Relaxed point defects in AlIn2GaSb4 (I-4)

Each is one defect in a periodic cell, named by the atoms that it adds and removes. Nearby atoms may have rearranged, and its site needn't be the most stable one. Unless it was free, the lattice is the bulk crystal's, which may come from another functional.

One interstitial Sb atom (Al6Ga6In12Sb25, charge -2, atomic moments summing to 0.5 μB), loosely relaxed in r2SCAN:
49
Lattice="3.1788 -9.5364 -6.3285 3.1788 9.5364 -6.3285 9.5364 -3.1788 6.3285" pbc="T T T"
In 5.693 -2.627 -10.159
In 6.288 3.156 -9.514
Sb 8.075 -4.65 -8.011
Sb 10.94 -1.584 -7.915
Sb 4.546 -1.503 -7.871
Sb 8.045 1.566 -7.943
Sb 4.557 4.767 -7.928
In 6.411 -6.277 -6.414
In 6.332 6.327 -6.365
Al 9.523 -3.195 -6.321
In 6.422 -0.095 -6.306
In 12.692 -0.037 -6.326
Al 9.492 3.153 -6.336
Sb 7.92 -8.072 -4.808
Sb 4.732 -4.664 -4.768
Sb 14.265 -1.796 -4.756
Sb 4.764 1.621 -4.845
Sb 11.057 1.661 -4.755
Sb 7.777 4.481 -4.777
Sb 4.841 8.136 -4.788
Sb 11.057 -4.566 -4.695
Sb 7.969 -1.787 -4.705
Sb 2.736 4.175 -3.7
Ga 6.366 -9.491 -3.185
In 9.489 -6.367 -3.193
Ga 6.29 -3.193 -3.176
In 3.108 -0.004 -3.22
Ga 12.65 3.152 -3.211
In 9.31 6.211 -3.201
Ga 12.602 -3.123 -3.099
In 9.385 0.068 -3.053
Ga 6.2 3.054 -3.121
Sb 11.278 4.842 -1.693
Sb 11.209 -7.957 -1.605
Sb 7.756 -4.781 -1.601
Sb 4.852 -1.584 -1.627
Sb 11.214 -1.529 -1.567
Sb 1.419 1.649 -1.626
Sb 7.779 1.778 -1.475
Al 6.348 0.013 -0.063
Al 12.683 -6.366 -0.019
In 9.458 -3.155 -0.009
Al 0.047 0.019 -0.048
Al 12.662 0.068 0.092
In 9.983 3.595 0.445
Sb 10.002 0.847 0.645
Sb 11.052 -4.932 1.539
Sb 7.715 -1.602 1.612
Ga 9.363 -0.055 3.108

One interstitial Ga atom (Al6Ga7In12Sb24, charge +1), relaxed in r2SCAN:
49
Lattice="3.1788 -9.5364 -6.3285 3.1788 9.5364 -6.3285 9.5364 -3.1788 6.3285" pbc="T T T"
In 6.37 -3.173 -9.463
Ga 9.485 0.104 -9.416
Sb 4.578 4.694 -7.984
Sb 8.103 -4.762 -7.9
Sb 4.645 -1.562 -7.91
Sb 11.006 -1.566 -7.9
Sb 8.032 1.645 -7.852
In 6.259 6.303 -6.459
Al 3.198 -9.509 -6.305
In 6.342 -6.325 -6.348
Al 3.202 -3.16 -6.317
Al 9.539 -3.165 -6.306
In 6.333 0.011 -6.295
Al 3.165 3.172 -6.295
Sb 14.285 -1.727 -4.759
Sb 11.123 1.745 -4.769
Sb 7.949 -8.021 -4.739
Sb 4.789 -4.615 -4.738
Sb 11.146 -4.61 -4.737
Sb 7.952 -1.698 -4.741
Sb 4.779 1.751 -4.719
Sb 7.937 4.685 -4.733
Sb 4.778 8.105 -4.727
In 3.188 -6.371 -3.208
Ga 6.389 -3.174 -3.172
In 3.177 0.023 -3.163
In 9.566 0.011 -3.171
In 9.57 -6.326 -3.136
Ga 12.725 -3.167 -3.149
Ga 6.364 3.208 -3.15
In 9.676 6.253 -3.027
Sb 11.289 -7.932 -1.578
Sb 7.822 -4.745 -1.585
Sb 4.931 -1.577 -1.608
Sb 11.275 -1.583 -1.582
Sb 1.458 1.598 -1.575
Sb 7.855 1.628 -1.607
Sb 11.363 4.66 -1.489
In 9.554 -9.497 -0.004
Al 6.36 -6.304 0.014
In 9.559 -3.181 -0.011
Al 6.414 0.049 -0.01
In 9.532 3.159 0.055
Sb 11.136 -4.896 1.586
Ga 4.776 -1.597 1.627
Sb 7.995 -1.469 1.607
Sb 11.131 1.452 1.617
Ga 9.551 -6.376 3.128
Ga 9.552 0.012 3.198

One interstitial Al atom (Al7Ga6In12Sb24, charge +1), relaxed in r2SCAN:
49
Lattice="3.1788 -9.5364 -6.3285 3.1788 9.5364 -6.3285 9.5364 -3.1788 6.3285" pbc="T T T"
In 6.375 -3.176 -9.465
Ga 9.473 0.127 -9.393
Sb 4.567 4.678 -8.001
Sb 8.103 -4.765 -7.899
Sb 4.646 -1.56 -7.916
Sb 11.015 -1.568 -7.928
Sb 8.011 1.668 -7.835
In 6.251 6.291 -6.479
Al 3.216 -9.521 -6.295
In 6.342 -6.327 -6.344
Al 3.204 -3.155 -6.321
Al 9.542 -3.159 -6.317
In 6.322 0.015 -6.29
Sb 14.283 -1.737 -4.772
Sb 11.121 1.75 -4.784
Sb 7.947 -8.037 -4.741
Sb 4.787 -4.612 -4.739
Sb 11.144 -4.609 -4.745
Sb 7.952 -1.695 -4.748
Sb 4.777 1.759 -4.712
Sb 7.944 4.729 -4.726
Sb 4.81 8.096 -4.722
In 3.181 -6.374 -3.222
Ga 6.388 -3.168 -3.173
Ga 12.721 -3.167 -3.153
In 3.181 0.023 -3.157
In 9.568 0.014 -3.18
Ga 6.374 3.224 -3.157
In 9.564 -6.325 -3.144
In 9.713 6.234 -2.995
Sb 11.29 -7.925 -1.584
Sb 7.822 -4.741 -1.588
Sb 4.929 -1.58 -1.593
Sb 11.268 -1.585 -1.585
Sb 1.458 1.594 -1.571
Sb 7.855 1.63 -1.617
Sb 11.394 4.629 -1.463
In 9.555 -9.496 -0.016
Al 6.351 -6.284 0.018
In 9.553 -3.181 -0.007
Al 6.408 0.048 -0.012
Al 12.696 -0.012 0.031
In 9.528 3.148 0.059
Sb 11.138 -4.894 1.585
Sb 7.973 -1.471 1.611
Sb 11.129 1.444 1.622
Al 4.77 -1.592 1.663
Ga 9.553 -6.383 3.12
Ga 9.545 0.004 3.202

One interstitial In atom (Al6Ga6In13Sb24, charge +3), relaxed in r2SCAN:
49
Lattice="3.1788 -9.5364 -6.3285 3.1788 9.5364 -6.3285 9.5364 -3.1788 6.3285" pbc="T T T"
Al 6.353 -0.002 -12.64
In 6.218 -3.072 -9.602
Ga 9.393 -0.096 -9.333
Sb 8.083 -4.73 -7.999
Sb 4.645 -1.578 -7.851
Sb 11.035 -1.578 -7.913
Sb 8.05 1.621 -7.895
Sb 4.63 4.773 -7.925
In 6.225 -6.373 -6.359
Al 9.572 -3.112 -6.321
In 6.37 0.028 -6.304
In 12.693 0.029 -6.307
Al 3.211 3.2 -6.318
In 9.536 -6.377 -6.167
Sb 14.301 -1.706 -4.764
Sb 7.963 4.654 -4.778
Sb 4.805 8.064 -4.773
Sb 7.829 -8.184 -4.713
Sb 4.771 -4.616 -4.731
Sb 11.226 -4.555 -4.695
Sb 7.918 -1.733 -4.742
Sb 4.754 1.713 -4.748
Sb 11.149 1.779 -4.739
In 9.699 -0.117 -3.285
Ga 6.377 3.181 -3.267
In 3.165 -6.343 -3.176
Ga 6.349 -3.173 -3.162
In 3.169 -0.02 -3.201
In 9.513 -6.376 -3.025
Ga 12.848 -3.067 -3.024
Sb 7.847 1.551 -1.668
Sb 11.285 -7.98 -1.572
Sb 7.779 -4.732 -1.581
Sb 4.873 -1.609 -1.629
Sb 1.429 1.55 -1.638
Sb 11.299 4.808 -1.646
Sb 11.271 -1.603 -1.52
Al 6.36 -6.352 0.001
Al 12.703 -6.364 0.02
In 3.188 -3.208 -0.038
In 9.53 -3.206 0.014
Al 6.322 -0.079 -0.017
In 9.669 3.211 -0.034
Sb 11.114 -4.917 1.573
Sb 7.956 -1.455 1.56
Sb 11.102 1.402 1.602
In 6.356 -3.168 3.125
Ga 9.571 -6.349 3.179
Ga 9.493 -0.032 3.174

One interstitial In atom (Al6Ga6In13Sb24, charge +1), relaxed in r2SCAN:
49
Lattice="3.1788 -9.5364 -6.3285 3.1788 9.5364 -6.3285 9.5364 -3.1788 6.3285" pbc="T T T"
In 6.367 -3.17 -9.463
Ga 9.464 0.137 -9.384
Sb 4.542 4.646 -8.03
Sb 8.108 -4.751 -7.904
Sb 4.643 -1.56 -7.908
Sb 11.015 -1.557 -7.868
Sb 8.004 1.667 -7.829
In 6.213 6.265 -6.526
Al 3.212 -9.503 -6.302
In 6.356 -6.31 -6.346
Al 3.2 -3.158 -6.32
Al 9.541 -3.159 -6.299
In 6.318 0.014 -6.284
Sb 14.288 -1.735 -4.768
Sb 11.119 1.75 -4.784
Sb 7.959 -7.994 -4.736
Sb 4.786 -4.612 -4.745
Sb 11.146 -4.605 -4.732
Sb 7.946 -1.698 -4.743
Sb 4.763 1.754 -4.714
Sb 7.932 4.678 -4.733
Sb 4.77 8.101 -4.729
In 3.193 -6.38 -3.23
Ga 6.381 -3.169 -3.179
Ga 12.73 -3.165 -3.151
In 3.161 0.023 -3.168
In 9.572 0.009 -3.186
Ga 6.356 3.211 -3.154
In 9.568 -6.311 -3.127
In 9.721 6.211 -2.963
Sb 11.292 -7.927 -1.584
Sb 7.815 -4.733 -1.583
Sb 4.93 -1.566 -1.629
Sb 11.267 -1.59 -1.589
Sb 1.47 1.607 -1.564
Sb 7.876 1.647 -1.63
Sb 11.41 4.621 -1.449
In 9.571 -9.486 0.003
Al 6.355 -6.295 0.011
In 9.558 -3.182 -0.009
Al 12.686 -0.016 0.031
Al 6.443 0.08 -0.026
In 9.53 3.157 0.07
Sb 11.13 -4.902 1.581
In 4.775 -1.645 1.63
Sb 8.015 -1.469 1.619
Sb 11.132 1.448 1.624
Ga 9.545 -6.384 3.114
Ga 9.563 0.01 3.21

One interstitial Al atom (Al17Ga16In32Sb64, charge +3), loosely relaxed in r2SCAN:
129
Lattice="0 -12.7152 -12.6569 -12.7152 0 -12.6569 12.7152 0 -12.6569" pbc="T T T"
In -0.007 -9.542 -34.78
Ga -3.091 -12.658 -34.715
Sb 1.733 -11.145 -33.236
In 0.003 -12.692 -31.634
Al 3.163 -9.545 -31.649
In -0.011 -6.387 -31.628
Sb -1.597 -10.991 -30.055
Sb 4.791 -10.987 -30.055
Sb 1.598 -8.082 -30.053
In 3.039 -12.608 -28.563
In -3.033 -6.471 -28.566
In -9.53 -12.705 -28.451
Ga -6.354 -9.558 -28.485
Ga 0.003 -9.541 -28.513
Sb -4.912 -11.12 -26.901
Sb 1.426 -11.082 -26.856
Sb 7.831 -11.082 -26.921
Sb -1.42 -7.996 -26.858
Sb 4.91 -7.949 -26.902
Sb 1.468 -4.744 -26.897
Al -12.693 -12.71 -25.322
Al 6.366 -12.631 -25.345
In -3.196 -9.562 -25.304
In -9.531 -9.55 -25.292
In 3.194 -9.507 -25.304
Al -6.364 -6.434 -25.346
Al 0.038 -6.355 -25.332
In -3.019 -3.164 -25.309
Sb -7.944 -11.273 -23.73
Sb -1.595 -11.262 -23.716
Sb 4.761 -11.255 -23.723
Sb 11.125 -11.266 -23.743
Sb -4.762 -7.812 -23.723
Sb 1.597 -7.804 -23.716
Sb 7.946 -7.798 -23.732
Sb -1.553 -4.939 -23.704
Sb 4.773 -4.907 -23.728
Sb 1.599 -1.449 -23.734
Ga -3.192 -12.711 -22.163
Ga 3.165 -12.687 -22.166
In -6.363 -9.551 -22.151
In 6.361 -9.514 -22.152
Ga -3.167 -6.379 -22.166
Ga 3.192 -6.351 -22.162
In 0 -9.531 -22.146
In 0.035 -3.173 -22.145
Ga -9.653 -6.444 -22.029
In -6.367 -3.181 -22.007
Sb -4.628 -11.132 -20.575
Sb 1.723 -11.132 -20.567
Sb 8.054 -11.134 -20.562
Sb -1.722 -7.93 -20.566
Sb 4.628 -7.931 -20.576
Sb 10.977 -7.93 -20.58
Sb -4.602 -4.825 -20.563
Sb 1.735 -4.792 -20.574
Sb 8.087 -4.78 -20.587
Sb -1.703 -1.609 -20.55
Sb 4.632 -1.571 -20.587
Sb -8.058 -7.945 -20.548
In -6.363 -12.714 -19.008
In 0.001 -12.713 -18.973
Al -3.184 -9.53 -19.001
Al 3.186 -9.533 -19
Al 9.548 -9.54 -19.001
In 6.369 -6.355 -19.008
In 0.003 -6.349 -18.974
Al -9.535 -3.173 -18.972
Al -3.189 -3.179 -18.981
Al 3.186 -3.173 -19.027
In -6.364 -6.352 -18.938
In -6.354 -0.002 -18.945
Sb -1.582 -10.968 -17.41
Sb 4.761 -10.983 -17.398
Sb -4.76 -8.084 -17.395
Sb 1.586 -8.092 -17.41
Sb 7.929 -8.088 -17.404
Sb 4.75 -4.651 -17.437
Sb -7.948 -4.617 -17.389
Sb -1.601 -4.636 -17.403
Sb 11.135 -4.596 -17.407
Sb 1.582 -1.757 -17.411
Sb -4.772 -1.734 -17.393
Sb 7.974 -1.699 -17.437
Ga 6.364 -3.178 -15.955
In -3.172 -12.685 -15.838
Ga -6.36 -9.509 -15.825
Ga 0.002 -9.528 -15.829
In -9.532 -6.351 -15.812
In -3.181 -6.354 -15.799
In 3.178 -6.374 -15.837
Ga -12.676 -3.182 -15.833
Ga -6.357 -3.175 -15.818
Ga -0.039 -3.167 -15.839
In -3.185 -0.002 -15.814
Sb 4.888 -7.983 -14.266
Sb 1.413 -4.785 -14.296
Sb 7.814 -4.734 -14.265
Sb 4.914 -1.625 -14.259
Sb 11.301 -1.563 -14.294
Sb 1.449 -11.096 -14.239
Sb -1.445 -7.961 -14.241
Sb -4.91 -4.75 -14.242
Sb -7.805 -1.602 -14.243
Sb -1.469 -1.609 -14.243
Al -0.017 -6.352 -12.661
Al -6.356 -6.348 -12.668
In 3.017 -3.186 -12.653
Al -6.358 -0.006 -12.668
Al -0.039 -0.001 -12.674
In -3.176 -9.513 -12.64
In -9.519 -3.174 -12.643
In -3.195 -3.179 -12.644
Al 6.35 -3.196 -12.525
Sb 1.581 -7.812 -11.083
Sb -1.599 -4.905 -11.075
Sb 4.736 -4.928 -11.092
Sb -4.77 -1.444 -11.071
Sb 7.966 -1.433 -11.092
Sb 1.552 -1.413 -11.045
Ga -3.182 -6.354 -9.509
In -6.356 -3.175 -9.496
In -0.036 -3.179 -9.488
Ga -9.534 -0.001 -9.509
Sb 1.695 -4.747 -7.886
Sb -1.732 -1.555 -7.915
Sb 4.591 -1.532 -7.903
Al -3.18 -3.18 -6.371
Sb 1.599 -1.709 -4.738

Sb in place of one Al atom (Al15Ga16In32Sb65, charge +2), relaxed in r2SCAN:
128
Lattice="0 -12.7152 -12.6569 -12.7152 0 -12.6569 12.7152 0 -12.6569" pbc="T T T"
Sb 1.724 -11.142 -33.197
Al -3.173 -9.541 -31.648
Sb 4.763 -10.985 -30.056
Sb 1.59 -8.085 -30.055
Sb -1.594 -10.98 -30.046
In 3.176 -12.709 -28.465
Ga -6.346 -9.54 -28.487
Ga 0.006 -9.536 -28.485
In -3.176 -6.369 -28.468
Sb -4.902 -11.106 -26.899
Sb 1.448 -11.109 -26.9
Sb 7.778 -11.105 -26.904
Sb -1.45 -7.967 -26.902
Sb 4.904 -7.963 -26.898
Sb 1.455 -4.771 -26.904
Al -6.338 -12.712 -25.325
In -9.487 -9.488 -25.258
In -3.174 -9.537 -25.299
In 3.175 -9.539 -25.308
Al 0.002 -6.374 -25.329
In -3.225 -3.224 -25.257
Sb -7.921 -11.255 -23.731
Sb -1.586 -11.266 -23.731
Sb 4.764 -11.266 -23.729
Sb -4.768 -7.805 -23.735
Sb 1.589 -7.809 -23.729
Sb 7.931 -7.797 -23.712
Sb -1.589 -4.929 -23.732
Sb 4.783 -4.914 -23.711
Sb 11.023 -11.151 -23.617
Sb 1.691 -1.558 -23.619
Ga -3.176 -12.709 -22.165
Ga -3.191 -6.366 -22.154
Ga 3.177 -6.367 -22.162
Ga -9.489 -12.644 -22.117
In -12.654 -9.476 -22.085
In -6.344 -9.517 -22.133
In -0.005 -9.537 -22.148
In 6.341 -9.54 -22.143
In -6.369 -3.195 -22.133
In -0.061 -3.234 -22.086
Ga -3.23 -0.063 -22.116
Sb -4.631 -11.143 -20.579
Sb 1.73 -11.141 -20.586
Sb 8.078 -11.131 -20.568
Sb -8.084 -7.928 -20.572
Sb -1.728 -7.93 -20.577
Sb 4.626 -7.93 -20.566
Sb 10.972 -7.914 -20.562
Sb -4.63 -4.786 -20.573
Sb 1.741 -4.797 -20.562
Sb 8.087 -4.782 -20.567
Sb 4.633 -1.58 -20.569
Sb -1.727 -1.57 -20.542
In -6.359 -12.699 -18.979
Al -9.526 -9.521 -18.987
Al -3.195 -9.522 -19.015
Al 3.171 -9.545 -19.006
In -12.701 -6.355 -18.976
In -6.356 -6.358 -18.98
In -0.012 -6.361 -18.974
In 6.358 -6.357 -18.976
Al -9.518 -3.196 -19.016
Al -3.188 -3.193 -18.987
Al 3.172 -3.171 -18.992
In -6.357 -0.016 -18.976
In -0.002 0 -18.939
Sb -1.595 -10.986 -17.441
Sb 4.774 -10.975 -17.407
Sb -4.769 -8.084 -17.404
Sb 1.602 -8.086 -17.399
Sb 7.949 -8.087 -17.405
Sb -7.943 -4.631 -17.403
Sb -1.588 -4.628 -17.398
Sb 4.767 -4.625 -17.407
Sb 11.116 -4.627 -17.4
Sb -4.762 -1.728 -17.399
Sb 1.593 -1.732 -17.39
Sb 7.942 -1.738 -17.41
In -3.237 -12.648 -15.873
Ga -0.066 -9.498 -15.878
Ga -12.647 -3.217 -15.88
In -9.476 -0.067 -15.871
Ga -6.372 -9.52 -15.845
In -9.521 -6.366 -15.828
In -3.192 -6.346 -15.829
In 3.177 -6.341 -15.812
Ga -6.341 -3.195 -15.845
Ga -0.005 -3.176 -15.827
Ga 6.345 -3.171 -15.833
In -3.177 -0.002 -15.807
Sb 1.551 -11.027 -14.356
Sb 11.167 -1.689 -14.357
Sb 4.915 -7.953 -14.261
Sb 7.802 -4.755 -14.261
Sb -1.455 -7.943 -14.247
Sb -4.903 -4.751 -14.241
Sb 1.45 -4.745 -14.244
Sb -7.776 -1.61 -14.246
Sb -1.449 -1.604 -14.243
Sb 4.901 -1.606 -14.245
Sb -0.002 -12.712 -12.653
In -3.231 -9.486 -12.707
Al -6.358 -6.356 -12.679
Al 6.36 -6.355 -12.669
Al -0.002 -6.34 -12.672
In -9.486 -3.227 -12.706
Al 0 0.001 -12.67
Al 6.339 -0.001 -12.67
In -3.174 -3.175 -12.65
In 3.177 -3.177 -12.642
Sb 1.591 -7.785 -11.076
Sb -1.588 -4.904 -11.072
Sb 4.771 -4.909 -11.078
Sb 7.923 -1.456 -11.074
Sb -4.763 -1.448 -11.071
Sb 1.587 -1.448 -11.075
Ga -3.179 -6.344 -9.506
Ga 3.193 -6.349 -9.498
In -6.343 -3.17 -9.485
In 0.006 -3.175 -9.491
Ga 3.178 -0.005 -9.509
Sb 1.728 -4.785 -7.922
Sb -1.73 -1.573 -7.927
Sb 4.631 -1.572 -7.921
Al -3.172 -3.171 -6.35
In 0.002 -0.001 -6.353
Sb 1.599 -1.729 -4.785

Sb in place of one Ga atom (Al16Ga15In32Sb65, charge +2), relaxed in r2SCAN:
128
Lattice="0 -12.7152 -12.6569 -12.7152 0 -12.6569 12.7152 0 -12.6569" pbc="T T T"
Sb 1.732 -11.148 -33.27
Sb -1.684 -11.099 -30.173
Sb 1.684 -7.975 -30.174
Sb 4.794 -10.989 -30.06
In -9.54 -12.712 -28.465
Sb -0.004 -9.533 -28.476
Sb -4.933 -11.108 -26.908
Sb 7.818 -11.107 -26.899
Sb 4.93 -7.96 -26.909
Sb 1.453 -4.728 -26.901
Sb 1.575 -11.212 -26.792
Sb -1.581 -7.855 -26.79
Al 6.368 -12.707 -25.33
In -9.542 -9.543 -25.308
Al 0.055 -6.312 -25.284
In -3.245 -9.599 -25.241
In 3.239 -9.468 -25.243
Sb -7.946 -11.264 -23.734
Sb -1.588 -11.264 -23.696
Sb 4.783 -11.276 -23.717
Sb 11.127 -11.266 -23.739
Sb -4.786 -7.792 -23.713
Sb 1.583 -7.804 -23.696
Sb 7.945 -7.806 -23.735
Sb -1.599 -4.902 -23.725
Sb 4.773 -4.906 -23.729
Sb 1.587 -1.452 -23.735
Ga 3.172 -12.706 -22.153
Ga 9.54 -12.708 -22.172
Ga -3.175 -6.359 -22.151
In -6.364 -9.548 -22.137
In -0.002 -9.534 -22.108
In 6.36 -9.52 -22.139
Ga 3.193 -6.343 -22.148
In -6.359 -3.176 -22.141
In 0.014 -3.179 -22.144
Sb 8.085 -11.153 -20.573
Sb -4.629 -11.139 -20.571
Sb 1.729 -11.142 -20.563
Sb -8.089 -7.917 -20.569
Sb -1.733 -7.925 -20.562
Sb 4.627 -7.931 -20.57
Sb 10.982 -7.925 -20.612
Sb -4.629 -4.781 -20.575
Sb 1.727 -4.786 -20.57
Sb 8.083 -4.778 -20.576
Sb -1.741 -1.579 -20.583
Sb 4.632 -1.577 -20.575
In -0.005 -12.712 -18.971
In 6.343 -12.712 -18.975
Al -9.495 -9.601 -19.043
Al -3.177 -9.54 -18.994
Al 3.176 -9.53 -18.994
Al 9.494 -9.474 -19.044
In -6.343 -6.36 -18.974
In 0.004 -6.358 -18.971
In 6.346 -6.341 -18.993
Al -3.175 -3.186 -18.995
Al 3.191 -3.189 -19.007
In 0.069 -0.061 -19.04
Sb -1.589 -10.982 -17.399
Sb 4.76 -10.985 -17.401
Sb -4.759 -8.085 -17.401
Sb 1.589 -8.088 -17.399
Sb 7.923 -8.081 -17.405
Sb -7.938 -4.619 -17.417
Sb -1.591 -4.631 -17.4
Sb 4.765 -4.63 -17.398
Sb 11.12 -4.6 -17.399
Sb 1.595 -1.756 -17.398
Sb -4.779 -1.737 -17.415
Sb 7.95 -1.725 -17.398
In 9.472 -6.299 -15.875
In 3.241 -0.054 -15.874
In -3.175 -12.709 -15.819
Ga -6.333 -9.538 -15.832
Ga -0.001 -9.534 -15.832
Ga 6.332 -9.528 -15.835
In -3.176 -6.357 -15.808
In 3.174 -6.359 -15.818
In -9.486 -6.299 -15.764
Ga -6.36 -3.177 -15.829
Ga -0.002 -3.198 -15.828
Ga 6.356 -3.176 -15.843
In -3.232 -0.056 -15.761
Sb 1.446 -11.107 -14.247
Sb -1.448 -7.962 -14.247
Sb 4.896 -7.962 -14.242
Sb 1.45 -4.757 -14.242
Sb -4.908 -4.75 -14.248
Sb 7.794 -4.733 -14.224
Sb -7.809 -1.604 -14.248
Sb -1.455 -1.627 -14.243
Sb 4.918 -1.62 -14.224
Sb 11.264 -1.597 -14.243
Al 0.005 -12.712 -12.673
In -3.173 -9.528 -12.651
Al -0.005 -6.358 -12.672
Al 6.345 -6.361 -12.672
Al -6.35 -6.345 -12.665
Al -6.366 -0.01 -12.665
In -9.521 -3.169 -12.639
In -3.195 -3.188 -12.637
In 3.172 -3.192 -12.645
In 9.541 -3.162 -12.647
Al -0.058 -0.041 -12.627
Sb 1.589 -7.805 -11.081
Sb -1.587 -4.905 -11.077
Sb 4.77 -4.908 -11.067
Sb 1.597 -1.451 -11.068
Sb -4.774 -1.449 -11.072
Sb 7.942 -1.446 -11.069
In 0 -9.535 -9.515
Ga 3.172 -6.361 -9.513
Ga -3.197 -6.337 -9.522
In -6.358 -3.177 -9.489
In -0.014 -3.175 -9.488
Ga -9.52 -0.02 -9.522
Ga -3.195 -0.012 -9.491
Sb 1.738 -4.776 -7.926
Sb -1.728 -1.569 -7.913
Sb 4.625 -1.572 -7.919
In -0.069 -6.297 -6.383
Al -3.191 -3.166 -6.351
Al 3.173 -3.169 -6.339
In -6.346 -0.014 -6.335
Sb 1.591 -1.724 -4.744
Ga 0.001 -3.155 -3.172

Sb in place of one In atom (Al16Ga16In31Sb65, charge +2), relaxed in r2SCAN:
128
Lattice="0 -12.7152 -12.6569 -12.7152 0 -12.6569 12.7152 0 -12.6569" pbc="T T T"
Sb 1.739 -11.115 -33.274
Al 3.189 -9.52 -31.6
Sb 4.789 -10.985 -30.057
Sb 1.586 -8.066 -30.052
Sb -1.644 -10.961 -30.018
Ga 0.05 -9.52 -28.463
In 3.212 -12.656 -28.433
Sb -4.917 -11.095 -26.888
Sb 1.45 -11.108 -26.873
Sb 7.806 -11.111 -26.903
Sb -1.467 -7.971 -26.903
Sb 4.907 -7.964 -26.901
Sb 1.445 -4.755 -26.905
Al 6.359 -12.708 -25.324
In -3.179 -9.538 -25.286
In 3.193 -9.525 -25.291
Al 0.008 -6.364 -25.329
Sb 11.121 -11.264 -23.756
Sb 1.589 -1.459 -23.759
Sb -7.956 -11.252 -23.717
Sb -1.59 -11.265 -23.719
Sb 4.766 -11.272 -23.727
Sb -4.773 -7.802 -23.722
Sb 1.585 -7.811 -23.727
Sb 7.942 -7.806 -23.732
Sb -1.598 -4.909 -23.732
Sb 4.773 -4.911 -23.733
Ga 3.173 -12.712 -22.155
Ga 9.51 -12.658 -22.186
In 6.344 -9.526 -22.16
Ga -3.176 -6.36 -22.153
Ga 3.193 -6.372 -22.174
In 0.061 -3.218 -22.182
Ga 3.198 -0.066 -22.186
In -6.351 -9.535 -22.133
In 0.003 -9.538 -22.135
In -6.369 -3.181 -22.133
Sb -4.622 -11.138 -20.574
Sb 1.725 -11.145 -20.569
Sb 8.052 -11.146 -20.575
Sb -8.101 -7.943 -20.575
Sb -1.73 -7.932 -20.572
Sb 4.627 -7.936 -20.57
Sb 10.981 -7.904 -20.573
Sb -4.62 -4.773 -20.574
Sb 1.731 -4.816 -20.576
Sb 8.085 -4.783 -20.57
Sb -1.744 -1.607 -20.614
Sb 4.661 -1.573 -20.575
Al 9.506 -9.518 -19.059
Al 3.206 -3.203 -19.062
In -6.332 -12.712 -18.974
Al -3.175 -9.537 -18.994
Al 3.175 -9.541 -19
In -6.36 -6.359 -18.969
In 0 -6.379 -18.973
In 6.356 -6.36 -18.989
Sb -0.004 -0.001 -18.969
Al -3.194 -3.198 -18.94
Sb -1.591 -10.986 -17.401
Sb 4.759 -10.985 -17.397
Sb -4.765 -8.086 -17.404
Sb 1.592 -8.094 -17.398
Sb 7.958 -8.096 -17.383
Sb -1.591 -4.653 -17.394
Sb -7.953 -4.631 -17.402
Sb 4.752 -4.623 -17.385
Sb 11.12 -4.622 -17.398
Sb 1.636 -1.758 -17.367
Sb -4.793 -1.731 -17.397
Sb 7.953 -1.732 -17.399
In -3.177 -12.709 -15.816
Ga -6.347 -9.523 -15.823
Ga -0.005 -9.538 -15.835
Ga 6.345 -9.539 -15.831
In -3.193 -6.37 -15.798
In 3.17 -6.37 -15.811
In -9.526 -6.349 -15.801
In 9.54 -6.345 -15.812
Ga -6.372 -3.193 -15.82
Ga -0.057 -3.195 -15.806
Ga 6.364 -3.176 -15.835
In -3.222 -0.059 -15.768
In -9.541 -0.006 -15.815
Sb 11.263 -1.609 -14.253
Sb 1.448 -11.109 -14.25
Sb -1.449 -7.964 -14.247
Sb 4.907 -7.963 -14.24
Sb -4.911 -4.754 -14.242
Sb 7.802 -4.754 -14.242
Sb 1.46 -4.745 -14.245
Sb -7.811 -1.606 -14.245
Sb -1.455 -1.607 -14.215
Sb 4.908 -1.62 -14.24
In -3.194 -9.523 -12.663
In 3.172 -9.541 -12.657
Al -6.359 -6.36 -12.672
Al -0.012 -6.355 -12.671
Al 6.355 -6.358 -12.665
In -9.524 -3.198 -12.665
In 9.539 -3.178 -12.661
Al -6.366 -0.01 -12.661
In -3.195 -3.194 -12.632
In 3.176 -3.177 -12.632
Al -0.002 0 -12.644
Sb 1.593 -7.81 -11.073
Sb -1.588 -4.907 -11.068
Sb 4.768 -4.914 -11.066
Sb 1.587 -1.451 -11.063
Sb 7.949 -1.467 -11.066
Sb -4.768 -1.446 -11.069
In -0.067 -9.502 -9.524
Ga 3.17 -6.355 -9.498
Ga -3.194 -6.346 -9.516
In -6.344 -3.193 -9.503
In -0.005 -3.178 -9.479
Ga -3.177 -0.004 -9.497
Sb 1.726 -4.783 -7.914
Sb -1.73 -1.572 -7.912
Sb 4.619 -1.577 -7.916
In -0.004 -6.338 -6.316
Al -3.178 -3.176 -6.343
Al 3.173 -3.18 -6.337
In -0.002 -0.002 -6.316
In 6.329 -0.004 -6.316
Sb 1.589 -1.731 -4.744
Ga 0.003 -3.178 -3.179
Al -0.002 -0.003 -0.034
